Relaxed structures from a DFT study of these cases:
- bis(cyclopentadienyl)cobalt adsorbed on a full inhibitor layer of acetic acid (bound by AcOH + OH* → C2H3O2* + H2O; 3.4 per nm²) on amorphous SiO2 with 4.1 OH per nm²
- the reaction [C2H3O2]* + CoCp2 → C5H5* + [C2H3O2]Co(C5H5) (CoCp2 = bis(cyclopentadienyl)cobalt) at a full inhibitor layer of acetic acid (bound by AcOH + OH* → C2H3O2* + H2O; 3.4 per nm²) on amorphous SiO2 with 4.1 OH per nm²
- the reaction O-H* + CoCp2 → O-Co(C5H5)* + CpH (CoCp2 = bis(cyclopentadienyl)cobalt) at a full inhibitor layer of acetic acid (bound by AcOH + OH* → C2H3O2* + H2O; 3.4 per nm²) on amorphous SiO2 with 4.1 OH per nm²
- bis(cyclopentadienyl)cobalt adsorbed on a full inhibitor layer of acetic acid (bound by AcOH + OH* → C2H3O2* + H2O; 3.4 per nm²), less one molecule per cell, on amorphous SiO2 with 4.1 OH per nm²
- the reaction O-H* + CoCp2 → O-Co(C5H5)* + CpH (CoCp2 = bis(cyclopentadienyl)cobalt) at a full inhibitor layer of acetic acid (bound by AcOH + OH* → C2H3O2* + H2O; 3.4 per nm²), less one molecule per cell, on amorphous SiO2 with 4.1 OH per nm²
- the reaction [C2H3O2]* + CoCp2 → C5H5* + [C2H3O2]Co(C5H5) (CoCp2 = bis(cyclopentadienyl)cobalt) at a full inhibitor layer of acetic acid (bound by AcOH + OH* → C2H3O2* + H2O; 3.4 per nm²), less one molecule per cell, on amorphous SiO2 with 4.1 OH per nm²

They can include metastable forms and reference structures, such as a clean host or a free molecule. Learned potentials proposed many of the starting structures, and made any amorphous part.

A slab (C8H20O64Si29), relaxed in r2SCAN+rVV10 with the first 34 atoms held:
121
Lattice="12.0481 0 0 -0.1842 12.0409 0 0 0 27.5" pbc="T T F"
H 6.495 8.504 6
H 1.397 2.37 6.221
H 5.891 4.253 6.189
H 11.44 11.547 6.235
O 0.269 11.591 6.618
O 0.771 2.226 6.933
O 8.161 3.645 7.092
H 10.633 4.226 7.212
Si 6.606 3.958 7.436
Si 6.571 8.685 7.449
Si 0.771 0.764 7.654
O 7.192 10.182 7.743
H 2.94 4.14 7.884
Si 9.444 3.98 8.027
O 5.941 2.668 8.148
O 7.549 7.546 8.092
O 5.076 8.57 8.086
O 2.237 0.405 8.21
O 6.488 5.182 8.481
O 9.145 0.083 8.704
O 11.695 0.874 8.784
O 9.067 5.368 8.81
O 3.884 10.753 8.875
O 9.703 2.679 8.951
Si 7.654 6.183 8.968
Si 7.948 10.878 9
Si 3.326 0.06 9.347
Si 10.2 1.178 9.301
Si 4.285 9.267 9.312
O 8.806 9.659 9.647
O 2.968 8.441 9.835
O 6.863 11.426 10.101
O 5.329 9.28 10.562
O 2.308 11.819 10.685
Si 2.998 4.3 9.327
O 2.998 5.895 9.468
O 4.471 1.165 9.664
Si 5.351 2.525 9.657
O 4.366 3.749 9.984
O 1.789 3.585 10.139
O 7.311 6.468 10.514
Si 2.846 7.024 10.583
O 6.535 2.67 10.765
O 10.334 1.1 10.907
Si 9.208 9.493 11.214
O 1.411 6.778 11.304
O 10.694 10.022 11.483
O 11.739 3.274 11.572
O 4.136 7.036 11.581
Si 1.31 3.313 11.666
O 9.018 7.983 11.735
Si 7.108 11.494 11.711
O 9.045 3.183 11.772
Si 10.455 2.365 11.927
Si 7.685 7.085 11.95
Si 4.982 8.395 11.922
Si 7.591 2.482 11.972
Si 2.013 0.292 12.134
O 7.886 0.9 12.054
O 8.204 10.394 12.093
O 1.973 1.922 12.211
O 0.331 11.816 12.362
O 6.42 7.948 12.521
O 1.742 4.567 12.626
Si 1.219 6.105 12.781
Si 11.42 10.611 12.8
O 5.887 11.26 12.756
O 4.007 9.249 12.89
O 8.05 5.915 12.989
O 2.763 11.615 13.251
O 10.728 1.821 13.415
O 11.755 6.07 13.401
O 0.216 9.353 13.362
O 7.048 2.877 13.457
O 1.957 7.229 13.706
O 10.372 11.255 13.873
Si 3.361 10.279 13.96
Si 1.147 8.483 14.362
Si 5.89 11.385 14.392
Si 10.237 0.703 14.47
Si 8.542 5.735 14.508
O 8.666 1.029 14.726
O 9.115 4.24 14.689
O 6.102 0.89 14.808
Si 7.33 1.933 14.754
Si 11.297 6.502 14.91
O 9.712 6.805 14.895
O 2.268 9.516 14.891
O 7.159 10.495 14.962
O 4.534 10.743 14.959
O 7.182 6.104 15.385
O 0.098 7.8 15.412
H 9.479 3.994 15.555
O 1.634 5.05 15.615
H 9.548 9.806 15.78
O 11.006 0.803 15.887
O 11.485 5.261 15.997
O 7.218 2.766 16.174
C 0.651 4.688 16.213
C 7.636 10.598 16.234
H 8.39 8.612 16.303
H 10.56 1.398 16.509
C 8.739 9.629 16.49
H 0.395 2.652 16.652
H 4.988 5.715 16.738
C 7.097 5.945 16.722
H 5.535 7.358 16.988
O 7.195 11.396 17.024
O 9.281 2.722 17.059
C 8.076 2.717 17.213
C 0.597 3.575 17.203
C 5.747 6.317 17.24
O 8.028 5.544 17.38
H 9.098 9.729 17.509
H 1.565 3.467 17.687
H 11.845 3.719 17.925
H 5.704 6.176 18.316
C 7.388 2.64 18.528
H 6.972 1.633 18.618
H 6.561 3.347 18.559
H 8.092 2.83 19.331

A slab (C8H20O64Si29), relaxed in r2SCAN+rVV10 with the first 34 atoms held:
121
Lattice="12.0481 0 0 -0.1842 12.0409 0 0 0 27.5" pbc="T T F"
H 6.495 8.504 6
H 1.397 2.37 6.221
H 5.891 4.253 6.189
H 11.44 11.547 6.235
O 0.269 11.591 6.618
O 0.771 2.226 6.933
O 8.161 3.645 7.092
H 10.633 4.226 7.212
Si 6.606 3.958 7.436
Si 6.571 8.685 7.449
Si 0.771 0.764 7.654
O 7.192 10.182 7.743
H 2.94 4.14 7.884
Si 9.444 3.98 8.027
O 5.941 2.668 8.148
O 7.549 7.546 8.092
O 5.076 8.57 8.086
O 2.237 0.405 8.21
O 6.488 5.182 8.481
O 9.145 0.083 8.704
O 11.695 0.874 8.784
O 9.067 5.368 8.81
O 3.884 10.753 8.875
O 9.703 2.679 8.951
Si 7.654 6.183 8.968
Si 7.948 10.878 9
Si 3.326 0.06 9.347
Si 10.2 1.178 9.301
Si 4.285 9.267 9.312
O 8.806 9.659 9.647
O 2.968 8.441 9.835
O 6.863 11.426 10.101
O 5.329 9.28 10.562
O 2.308 11.819 10.685
Si 3.003 4.298 9.327
O 3.014 5.893 9.465
O 4.472 1.164 9.662
Si 5.353 2.521 9.656
O 4.369 3.746 9.988
O 1.791 3.584 10.134
O 7.311 6.464 10.516
Si 2.849 7.022 10.577
O 6.54 2.665 10.759
O 10.34 1.101 10.906
Si 9.199 9.494 11.219
O 1.409 6.773 11.284
O 10.682 10.025 11.5
O 11.743 3.276 11.572
O 4.132 7.039 11.587
Si 1.314 3.31 11.662
O 9.013 7.979 11.737
Si 7.099 11.496 11.713
O 9.049 3.184 11.762
Si 10.458 2.366 11.926
Si 7.677 7.09 11.949
Si 4.974 8.404 11.926
Si 7.598 2.478 11.964
Si 2.007 0.286 12.136
O 7.897 0.897 12.051
O 8.186 10.386 12.094
O 1.973 1.92 12.21
O 0.323 11.816 12.357
O 6.411 7.948 12.52
O 1.754 4.569 12.615
O 5.869 11.284 12.746
Si 1.218 6.104 12.76
Si 11.41 10.618 12.815
O 4.001 9.255 12.891
O 8.002 5.925 13.012
O 2.746 11.607 13.256
O 10.728 1.827 13.416
O 7.047 2.884 13.443
O 11.752 6.065 13.372
O 0.2 9.357 13.38
O 1.952 7.232 13.685
H 5.413 5.262 13.775
O 10.372 11.271 13.892
Si 3.359 10.28 13.972
Si 1.144 8.48 14.362
Si 5.884 11.395 14.39
Si 10.227 0.72 14.481
Si 8.536 5.705 14.514
O 9.156 4.214 14.627
O 8.659 1.052 14.731
H 4.088 6.043 14.692
O 6.096 0.903 14.807
Si 7.321 1.945 14.75
C 5.063 5.569 14.763
Si 11.303 6.482 14.886
O 9.718 6.765 14.894
O 2.264 9.508 14.894
O 7.163 10.504 14.914
O 4.524 10.768 14.96
H 9.714 4.023 15.391
H 4.994 4.659 15.363
C 6.048 6.498 15.387
O 0.104 7.77 15.405
O 1.644 5.026 15.55
O 7.306 5.935 15.555
H 9.412 9.562 15.704
O 5.834 7.606 15.78
O 10.979 0.86 15.905
O 11.498 5.215 15.952
O 7.158 2.836 16.13
C 0.673 4.649 16.158
C 7.594 10.542 16.21
H 8.171 8.533 16.402
H 10.473 1.409 16.524
C 8.64 9.516 16.472
H 0.411 2.614 16.602
O 7.15 11.331 17.004
O 9.186 2.799 17.106
C 0.641 3.535 17.145
C 7.998 3.047 17.151
H 9.066 9.662 17.46
H 1.622 3.423 17.6
H 11.914 3.684 17.893
H 6.936 4.643 18.029
C 7.308 3.659 18.323
H 6.446 3.053 18.598
H 7.996 3.755 19.157

A slab (C8H20O64Si29), relaxed in r2SCAN+rVV10 with the first 34 atoms held:
121
Lattice="12.0481 0 0 -0.1842 12.0409 0 0 0 27.5" pbc="T T F"
H 6.495 8.504 6
H 1.397 2.37 6.221
H 5.891 4.253 6.189
H 11.44 11.547 6.235
O 0.269 11.591 6.618
O 0.771 2.226 6.933
O 8.161 3.645 7.092
H 10.633 4.226 7.212
Si 6.606 3.958 7.436
Si 6.571 8.685 7.449
Si 0.771 0.764 7.654
O 7.192 10.182 7.743
H 2.94 4.14 7.884
Si 9.444 3.98 8.027
O 5.941 2.668 8.148
O 7.549 7.546 8.092
O 5.076 8.57 8.086
O 2.237 0.405 8.21
O 6.488 5.182 8.481
O 9.145 0.083 8.704
O 11.695 0.874 8.784
O 9.067 5.368 8.81
O 3.884 10.753 8.875
O 9.703 2.679 8.951
Si 7.654 6.183 8.968
Si 7.948 10.878 9
Si 3.326 0.06 9.347
Si 10.2 1.178 9.301
Si 4.285 9.267 9.312
O 8.806 9.659 9.647
O 2.968 8.441 9.835
O 6.863 11.426 10.101
O 5.329 9.28 10.562
O 2.308 11.819 10.685
Si 3.01 4.296 9.326
O 3.031 5.892 9.45
O 4.47 1.161 9.657
Si 5.353 2.515 9.655
O 4.374 3.742 9.99
O 1.797 3.601 10.145
O 7.314 6.452 10.524
Si 2.862 7.018 10.561
O 6.533 2.63 10.765
O 10.322 1.095 10.905
O 1.409 6.791 11.246
Si 9.198 9.479 11.22
O 11.719 3.278 11.523
O 10.672 10.019 11.52
O 4.138 7.028 11.577
O 9.022 3.18 11.746
Si 1.285 3.312 11.659
O 9.009 7.965 11.737
Si 7.099 11.476 11.713
Si 10.438 2.374 11.908
Si 4.972 8.399 11.917
Si 7.587 2.453 11.973
Si 7.673 7.076 11.964
Si 1.991 0.285 12.134
O 7.893 0.871 12.089
O 8.178 10.363 12.093
O 1.949 1.921 12.206
O 0.308 11.814 12.359
O 6.405 7.947 12.523
O 1.682 4.582 12.626
Si 1.158 6.126 12.703
O 5.862 11.23 12.733
Si 11.382 10.634 12.839
O 3.979 9.232 12.88
O 7.987 5.933 13.053
O 11.675 6.168 13.257
O 2.731 11.596 13.254
O 10.711 1.862 13.396
O 7.036 2.852 13.448
O 0.178 9.374 13.411
O 1.908 7.184 13.699
O 10.333 11.303 13.896
Si 3.342 10.264 13.96
H 5.603 4.752 14.11
H 5.095 6.424 14.277
Si 1.116 8.464 14.366
Si 5.893 11.34 14.374
Si 10.289 0.774 14.509
Si 8.509 5.7 14.562
O 9.088 4.205 14.696
O 6.145 0.84 14.78
Si 7.329 1.928 14.767
C 5.186 5.477 14.812
Si 11.294 6.453 14.823
O 8.727 1.125 14.853
O 9.716 6.738 14.933
O 2.264 9.469 14.886
O 7.165 10.443 14.915
O 4.526 10.723 14.944
H 4.208 5.149 15.152
O 0.079 7.738 15.4
H 9.2 3.884 15.626
O 11.772 5.09 15.596
O 7.372 6.049 15.681
H 9.462 9.636 15.74
O 11.209 0.862 15.816
C 6.093 5.655 15.985
O 7.039 2.816 16.116
H 11.427 1.723 16.211
C 7.586 10.518 16.217
H 8.285 8.536 16.43
C 8.684 9.551 16.498
C 11.67 4.546 16.835
O 11.903 3.377 16.986
O 7.089 11.282 17.001
O 5.785 5.525 17.134
C 7.761 3 17.24
O 8.914 3.376 17.194
H 9.087 9.727 17.491
H 10.259 5.868 17.706
C 11.265 5.494 17.916
H 11.939 6.351 17.937
H 6.654 1.687 18.453
C 6.992 2.725 18.477
H 6.107 3.364 18.479
H 11.262 4.982 18.873
H 7.604 2.912 19.353

A slab (C8H20O64Si29), relaxed in r2SCAN+rVV10 with the first 34 atoms held:
121
Lattice="12.0481 0 0 -0.1842 12.0409 0 0 0 27.5" pbc="T T F"
H 6.495 8.504 6
H 1.397 2.37 6.221
H 5.891 4.253 6.189
H 11.44 11.547 6.235
O 0.269 11.591 6.618
O 0.771 2.226 6.933
O 8.161 3.645 7.092
H 10.633 4.226 7.212
Si 6.606 3.958 7.436
Si 6.571 8.685 7.449
Si 0.771 0.764 7.654
O 7.192 10.182 7.743
H 2.94 4.14 7.884
Si 9.444 3.98 8.027
O 5.941 2.668 8.148
O 7.549 7.546 8.092
O 5.076 8.57 8.086
O 2.237 0.405 8.21
O 6.488 5.182 8.481
O 9.145 0.083 8.704
O 11.695 0.874 8.784
O 9.067 5.368 8.81
O 3.884 10.753 8.875
O 9.703 2.679 8.951
Si 7.654 6.183 8.968
Si 7.948 10.878 9
Si 3.326 0.06 9.347
Si 10.2 1.178 9.301
Si 4.285 9.267 9.312
O 8.806 9.659 9.647
O 2.968 8.441 9.835
O 6.863 11.426 10.101
O 5.329 9.28 10.562
O 2.308 11.819 10.685
Si 2.999 4.301 9.327
O 3.005 5.896 9.462
O 4.472 1.164 9.664
Si 5.351 2.524 9.656
O 4.365 3.747 9.985
O 1.788 3.589 10.139
O 7.313 6.466 10.515
Si 2.848 7.022 10.579
O 6.536 2.669 10.762
O 10.333 1.101 10.907
Si 9.208 9.493 11.214
O 1.412 6.772 11.295
O 10.695 10.021 11.484
O 11.739 3.272 11.571
O 4.137 7.035 11.58
Si 1.31 3.314 11.666
O 9.018 7.983 11.734
Si 7.108 11.494 11.711
O 9.044 3.183 11.772
Si 10.454 2.366 11.928
Si 4.982 8.394 11.922
Si 7.59 2.483 11.971
Si 7.685 7.085 11.951
Si 2.011 0.292 12.134
O 7.885 0.9 12.056
O 8.205 10.396 12.092
O 1.974 1.923 12.211
O 0.328 11.821 12.361
O 6.421 7.948 12.52
O 1.741 4.568 12.627
Si 1.218 6.107 12.775
Si 11.416 10.617 12.801
O 5.886 11.259 12.753
O 4.008 9.248 12.89
O 8.052 5.917 12.993
O 2.759 11.612 13.251
O 10.726 1.826 13.419
O 11.752 6.076 13.392
O 0.211 9.363 13.371
O 7.042 2.88 13.453
O 1.955 7.238 13.694
O 10.364 11.262 13.87
Si 3.361 10.278 13.96
Si 1.145 8.485 14.362
Si 5.889 11.386 14.389
Si 10.229 0.708 14.472
Si 8.539 5.738 14.514
O 8.66 1.037 14.73
O 9.096 4.239 14.704
O 6.097 0.891 14.805
Si 7.322 1.939 14.752
Si 11.302 6.498 14.906
O 9.717 6.798 14.902
O 2.269 9.514 14.893
O 7.161 10.499 14.957
O 4.534 10.742 14.958
O 7.181 6.131 15.386
O 0.1 7.796 15.411
H 9.448 3.99 15.575
O 1.651 5.061 15.578
H 9.559 9.831 15.808
O 10.996 0.799 15.891
O 11.504 5.245 15.978
O 7.199 2.77 16.172
C 0.672 4.669 16.164
C 7.624 10.588 16.234
H 8.398 8.61 16.261
H 10.552 1.39 16.517
H 0.412 2.617 16.504
C 8.732 9.623 16.489
C 7.092 5.979 16.723
H 4.974 5.841 16.752
H 5.592 7.46 16.992
O 7.17 11.372 17.03
O 9.258 2.73 17.069
C 0.632 3.509 17.098
C 8.052 2.723 17.216
C 5.762 6.412 17.246
O 8.006 5.54 17.381
H 9.064 9.696 17.52
H 1.608 3.371 17.555
H 11.896 3.621 17.844
H 5.719 6.275 18.323
C 7.356 2.639 18.526
H 6.483 3.288 18.534
H 7.008 1.607 18.636
H 8.037 2.89 19.333

A slab (C18CoH30O64Si29, net moment 1 μB), relaxed in r2SCAN+rVV10 with the first 34 atoms held:
142
Lattice="12.0481 0 0 -0.1842 12.0409 0 0 0 27.5" pbc="T T F"
H 6.495 8.504 6
H 1.397 2.37 6.221
H 5.891 4.253 6.189
H 11.44 11.547 6.235
O 0.269 11.591 6.618
O 0.771 2.226 6.933
O 8.161 3.645 7.092
H 10.633 4.226 7.212
Si 6.606 3.958 7.436
Si 6.571 8.685 7.449
Si 0.771 0.764 7.654
O 7.192 10.182 7.743
H 2.94 4.14 7.884
Si 9.444 3.98 8.027
O 5.941 2.668 8.148
O 7.549 7.546 8.092
O 5.076 8.57 8.086
O 2.237 0.405 8.21
O 6.488 5.182 8.481
O 9.145 0.083 8.704
O 11.695 0.874 8.784
O 9.067 5.368 8.81
O 3.884 10.753 8.875
O 9.703 2.679 8.951
Si 7.654 6.183 8.968
Si 7.948 10.878 9
Si 3.326 0.06 9.347
Si 10.2 1.178 9.301
Si 4.285 9.267 9.312
O 8.806 9.659 9.647
O 2.968 8.441 9.835
O 6.863 11.426 10.101
O 5.329 9.28 10.562
O 2.308 11.819 10.685
Si 3.008 4.303 9.331
O 2.989 5.898 9.486
O 4.467 1.167 9.661
Si 5.359 2.519 9.664
O 4.38 3.753 9.986
O 1.798 3.603 10.151
O 7.279 6.483 10.502
Si 2.838 7.031 10.595
O 6.527 2.629 10.797
O 10.339 1.095 10.901
Si 9.186 9.487 11.224
O 1.408 6.801 11.34
O 11.732 3.28 11.55
O 10.65 10.044 11.528
O 4.125 7.041 11.598
O 9.047 3.169 11.738
Si 1.295 3.32 11.667
O 9.008 7.963 11.728
Si 7.098 11.486 11.713
Si 10.458 2.354 11.931
Si 7.662 7.089 11.937
Si 4.972 8.406 11.924
Si 7.615 2.446 11.986
Si 1.983 0.296 12.117
O 7.925 0.865 12.08
O 8.145 10.344 12.099
O 1.974 1.931 12.2
O 0.294 11.853 12.321
O 6.403 7.947 12.532
O 1.72 4.57 12.656
O 5.852 11.295 12.736
Si 1.186 6.108 12.799
Si 11.402 10.653 12.826
O 3.987 9.255 12.884
O 7.964 5.884 12.959
O 2.717 11.616 13.245
O 0.281 9.395 13.283
O 10.74 1.824 13.403
O 11.737 6.052 13.446
O 7.123 2.826 13.49
H 5.684 5.27 13.658
O 1.916 7.19 13.788
Si 3.339 10.292 13.949
O 10.416 11.284 13.949
Si 1.121 8.52 14.349
Si 8.555 5.66 14.436
Si 5.901 11.361 14.378
H 2.12 1.758 14.516
O 9.312 4.247 14.521
H 4.267 5.959 14.513
Si 10.418 0.771 14.603
C 5.174 5.365 14.612
Si 7.446 1.906 14.808
O 9.632 6.845 14.783
O 6.243 0.832 14.861
O 8.825 1.094 14.917
H 4.884 4.362 14.939
Si 11.217 6.574 14.907
O 2.265 9.517 14.896
O 7.108 10.352 14.877
O 4.508 10.784 14.932
H 9.5 3.894 15.419
O -0.011 7.918 15.357
C 2.209 1.858 15.583
O 7.383 5.808 15.568
C 6.025 5.956 15.691
O 11.312 0.977 15.867
H 1.147 3.796 15.949
H 9.102 9.143 15.903
O 7.149 2.845 16.137
O 11.529 5.459 16.07
H 3.294 0.005 16.222
C 7.291 10.204 16.222
C 1.707 2.962 16.34
H 7.713 8.147 16.319
C 2.805 0.931 16.467
C 8.219 9.089 16.539
O 5.599 6.488 16.677
Co 0.752 1.158 16.953
O 9.107 3.481 17.034
O 6.725 10.912 17.017
C 7.908 3.307 17.138
H 10.996 9.898 17.275
C 11.313 5.534 17.429
H 9.312 6.291 17.434
H 10.558 7.532 17.539
H 8.482 9.111 17.593
C 1.968 2.717 17.698
C 2.612 1.439 17.78
C 10.988 10.842 17.805
C 10.284 6.528 17.871
H 8.868 11.318 17.944
H 6.471 4.48 18.141
C 9.901 11.561 18.143
O 11.929 4.82 18.161
C 0.149 11.559 18.193
H 10.08 1.676 18.294
H 1.103 11.066 18.328
C 7.116 3.624 18.359
H 1.669 3.345 18.518
H 6.468 2.786 18.613
H 2.912 0.944 18.692
C 11.998 0.745 18.772
C 10.492 0.798 18.802
H 10.215 6.511 18.954
H 7.782 3.87 19.181
H 0.529 1.277 19.515
H 10.139 0.849 19.842

A slab (C13CoH24O64Si29, net moment 3 μB), relaxed in r2SCAN+rVV10 with the first 34 atoms held:
131
Lattice="12.0481 0 0 -0.1842 12.0409 0 0 0 27.5" pbc="T T F"
H 6.495 8.504 6
H 1.397 2.37 6.221
H 5.891 4.253 6.189
H 11.44 11.547 6.235
O 0.269 11.591 6.618
O 0.771 2.226 6.933
O 8.161 3.645 7.092
H 10.633 4.226 7.212
Si 6.606 3.958 7.436
Si 6.571 8.685 7.449
Si 0.771 0.764 7.654
O 7.192 10.182 7.743
H 2.94 4.14 7.884
Si 9.444 3.98 8.027
O 5.941 2.668 8.148
O 7.549 7.546 8.092
O 5.076 8.57 8.086
O 2.237 0.405 8.21
O 6.488 5.182 8.481
O 9.145 0.083 8.704
O 11.695 0.874 8.784
O 9.067 5.368 8.81
O 3.884 10.753 8.875
O 9.703 2.679 8.951
Si 7.654 6.183 8.968
Si 7.948 10.878 9
Si 3.326 0.06 9.347
Si 10.2 1.178 9.301
Si 4.285 9.267 9.312
O 8.806 9.659 9.647
O 2.968 8.441 9.835
O 6.863 11.426 10.101
O 5.329 9.28 10.562
O 2.308 11.819 10.685
Si 3.009 4.298 9.327
O 3.013 5.895 9.454
O 4.467 1.165 9.658
Si 5.353 2.517 9.655
O 4.375 3.748 9.987
O 1.799 3.604 10.151
O 7.313 6.458 10.522
Si 2.854 7.02 10.568
O 6.535 2.635 10.759
O 10.325 1.097 10.904
Si 9.197 9.491 11.225
O 1.408 6.786 11.273
O 11.726 3.276 11.525
O 10.659 10.05 11.548
O 4.137 7.025 11.576
O 9.027 3.183 11.736
Si 1.29 3.31 11.663
O 9.015 7.971 11.735
Si 7.095 11.48 11.713
Si 10.44 2.372 11.915
Si 4.975 8.396 11.913
Si 7.592 2.458 11.966
Si 7.677 7.083 11.959
Si 1.994 0.286 12.133
O 7.886 0.875 12.085
O 8.166 10.36 12.096
O 1.967 1.924 12.207
O 0.312 11.83 12.367
O 6.407 7.947 12.522
O 1.696 4.573 12.642
Si 1.168 6.116 12.732
O 5.855 11.226 12.727
O 3.973 9.223 12.874
Si 11.365 10.674 12.869
O 7.991 5.932 13.041
O 2.743 11.597 13.248
O 11.695 6.11 13.328
O 10.707 1.881 13.403
O 7.039 2.868 13.436
O 0.167 9.397 13.42
O 1.899 7.196 13.719
O 10.353 11.356 13.942
H 5.655 4.783 14.039
Si 3.354 10.264 13.951
H 5.064 6.429 14.215
Si 1.109 8.488 14.365
Si 5.897 11.345 14.368
Si 10.312 0.842 14.588
Si 8.49 5.733 14.56
H 2.786 1.953 14.699
C 5.19 5.48 14.739
O 6.13 0.847 14.757
Si 7.314 1.938 14.757
O 9.084 4.252 14.755
O 8.712 1.152 14.859
Si 11.266 6.496 14.853
O 9.69 6.796 14.905
O 2.266 9.484 14.884
O 7.179 10.462 14.912
O 4.538 10.707 14.939
H 4.221 5.102 15.051
O 0.07 7.773 15.408
H 9.11 3.929 15.692
O 7.34 6.104 15.66
C 2.566 1.855 15.751
O 11.683 5.181 15.776
H 9.51 9.769 15.759
O 11.152 1.067 15.892
C 6.059 5.69 15.936
H 2.014 11.706 16.015
O 6.967 2.852 16.073
C 7.588 10.549 16.214
C 2.303 0.647 16.448
H 8.375 8.597 16.406
H 2.716 3.96 16.493
C 8.724 9.628 16.5
Co 0.524 2.057 16.611
C 2.535 2.915 16.698
C 11.38 4.836 17.03
O 7.053 11.287 17
O 5.719 5.573 17.077
C 7.603 3.048 17.244
O 8.733 3.491 17.273
O 11.649 3.719 17.429
H 9.692 6.011 17.537
H 9.099 9.807 17.503
C 2.078 0.959 17.811
H 11.239 6.814 17.821
C 10.716 5.859 17.889
C 2.24 2.357 17.972
H 6.557 1.63 18.382
C 6.775 2.7 18.423
H 5.824 3.229 18.35
H 1.828 0.253 18.588
H 2.124 2.907 18.894
H 10.68 5.507 18.915
H 7.294 2.953 19.342

A slab (C8H20O64Si29), relaxed in r2SCAN+rVV10 with the first 34 atoms held:
121
Lattice="12.0481 0 0 -0.1842 12.0409 0 0 0 27.5" pbc="T T F"
H 6.495 8.504 6
H 1.397 2.37 6.221
H 5.891 4.253 6.189
H 11.44 11.547 6.235
O 0.269 11.591 6.618
O 0.771 2.226 6.933
O 8.161 3.645 7.092
H 10.633 4.226 7.212
Si 6.606 3.958 7.436
Si 6.571 8.685 7.449
Si 0.771 0.764 7.654
O 7.192 10.182 7.743
H 2.94 4.14 7.884
Si 9.444 3.98 8.027
O 5.941 2.668 8.148
O 7.549 7.546 8.092
O 5.076 8.57 8.086
O 2.237 0.405 8.21
O 6.488 5.182 8.481
O 9.145 0.083 8.704
O 11.695 0.874 8.784
O 9.067 5.368 8.81
O 3.884 10.753 8.875
O 9.703 2.679 8.951
Si 7.654 6.183 8.968
Si 7.948 10.878 9
Si 3.326 0.06 9.347
Si 10.2 1.178 9.301
Si 4.285 9.267 9.312
O 8.806 9.659 9.647
O 2.968 8.441 9.835
O 6.863 11.426 10.101
O 5.329 9.28 10.562
O 2.308 11.819 10.685
Si 3.005 4.298 9.329
O 3.002 5.891 9.48
O 4.476 1.164 9.667
Si 5.359 2.522 9.661
O 4.375 3.748 9.99
O 1.796 3.571 10.129
O 7.31 6.467 10.519
Si 2.84 7.025 10.59
O 6.553 2.671 10.771
O 10.332 1.083 10.904
Si 9.21 9.488 11.215
O 1.411 6.78 11.315
O 10.694 10.018 11.482
O 11.752 3.25 11.572
O 4.134 7.044 11.589
Si 1.327 3.307 11.662
O 9.014 7.976 11.732
Si 7.105 11.478 11.714
Si 10.492 2.318 11.939
O 9.073 3.164 11.857
Si 4.963 8.416 11.922
O 7.912 0.879 12.029
Si 7.596 2.448 11.985
Si 7.663 7.111 11.953
Si 2.013 0.29 12.136
O 8.198 10.378 12.094
O 1.988 1.92 12.211
O 0.327 11.821 12.345
O 6.406 7.986 12.518
O 1.76 4.566 12.606
Si 1.224 6.097 12.794
Si 11.434 10.602 12.795
O 5.887 11.277 12.763
O 3.987 9.265 12.883
O 7.952 5.973 13.047
O 0.25 9.348 13.328
O 2.754 11.621 13.261
O 10.755 1.792 13.429
O 11.758 6.057 13.404
O 7.069 2.834 13.475
H 9.27 3.884 13.673
O 1.969 7.222 13.713
O 10.397 11.233 13.882
H 5.274 6.306 14.028
Si 3.354 10.288 13.973
H 5.62 4.6 14.218
Si 1.154 8.481 14.359
Si 5.9 11.369 14.41
Si 10.255 0.674 14.497
Si 8.544 5.734 14.532
O 9.204 4.255 14.564
O 8.677 0.992 14.7
C 5.235 5.479 14.738
Si 7.352 1.899 14.801
O 6.117 0.869 14.851
Si 11.302 6.496 14.918
O 9.718 6.801 14.894
O 2.265 9.518 14.897
O 7.161 10.452 14.937
O 4.533 10.74 14.961
H 4.208 5.318 15.055
O 0.092 7.811 15.394
O 1.604 4.947 15.455
O 7.432 5.94 15.697
H 9.448 9.586 15.724
O 10.991 0.799 15.919
C 6.079 5.806 15.924
O 11.521 5.298 16.036
O 7.254 2.822 16.149
C 0.665 4.665 16.163
C 7.61 10.527 16.232
H 10.466 1.34 16.537
H 8.266 8.532 16.476
C 8.689 9.538 16.504
H 0.325 2.673 16.72
O 5.676 5.978 17.037
O 7.15 11.317 17.013
O 9.188 2.417 17.241
C 8.072 2.874 17.236
C 0.657 3.599 17.201
H 9.123 9.728 17.481
H 1.666 3.445 17.575
H -0.041 3.826 18.003
H 7.164 4.582 18.11
C 7.426 3.559 18.386
H 6.49 3.054 18.627
H 8.095 3.551 19.241
